Relaxed crystal structures

Au2SiO3 (Cmcm), relaxed in r2SCAN:
{"group": "Cmcm", "cell": {"a": 11.55, "b": 5.755, "c": 5.457}, "sites": [["Au", "8g", 0.2421, 0.4236, 0.25], ["Si", "4c", 0, 0.8453, 0.25], ["O", "4a", 0, 0, 0], ["O", "8g", 0.1173, 0.6895, 0.25]]}

CuAuSiO3 (Cc), no spin, relaxed in r2SCAN:
{"group": "Cc", "cell": {"a": 11.299, "b": 5.323, "c": 5.337, "beta": 90.03}, "sites": [["Au", "4a", 0.24, 0.1107, 0], ["Cu", "4a", 0.7625, 0.0987, -0.0003], ["Si", "4a", -0.0029, 0.3311, 0.5223], ["O", "4a", -0.01, 0.4623, 0.7974], ["O", "4a", 0.1251, 0.1967, 0.4974], ["O", "4a", 0.8865, 0.1378, 0.4936]]}

CuAuSiO3 (Cm), no spin, relaxed in r2SCAN:
{"group": "Cm", "cell": {"a": 5.598, "b": 11.19, "c": 5.233, "beta": 90.13}, "sites": [["Au", "4b", 0.088, 0.2396, 0], ["Cu", "4b", 0.9449, 0.2429, 0.4989], ["Si", "2a", 0.3382, 0, 0.5403], ["Si", "2a", 0.6538, 0, 0.0423], ["O", "2a", 0.4373, 0, 0.8353], ["O", "2a", 0.5616, 0, 0.336], ["O", "4b", 0.2044, 0.1284, 0.4981], ["O", "4b", 0.8186, 0.1156, 0.9877]]}

Au2GeO3 (Cmc21), relaxed in r2SCAN:
{"group": "Cmc2_1", "cell": {"a": 11.475, "b": 6.257, "c": 5.571}, "sites": [["Au", "8b", 0.2399, 0.0229, 0], ["Ge", "4a", 0, 0.3653, 0.5685], ["O", "4a", 0, 0.4038, 0.8824], ["O", "8b", 0.131, 0.2399, 0.4853]]}
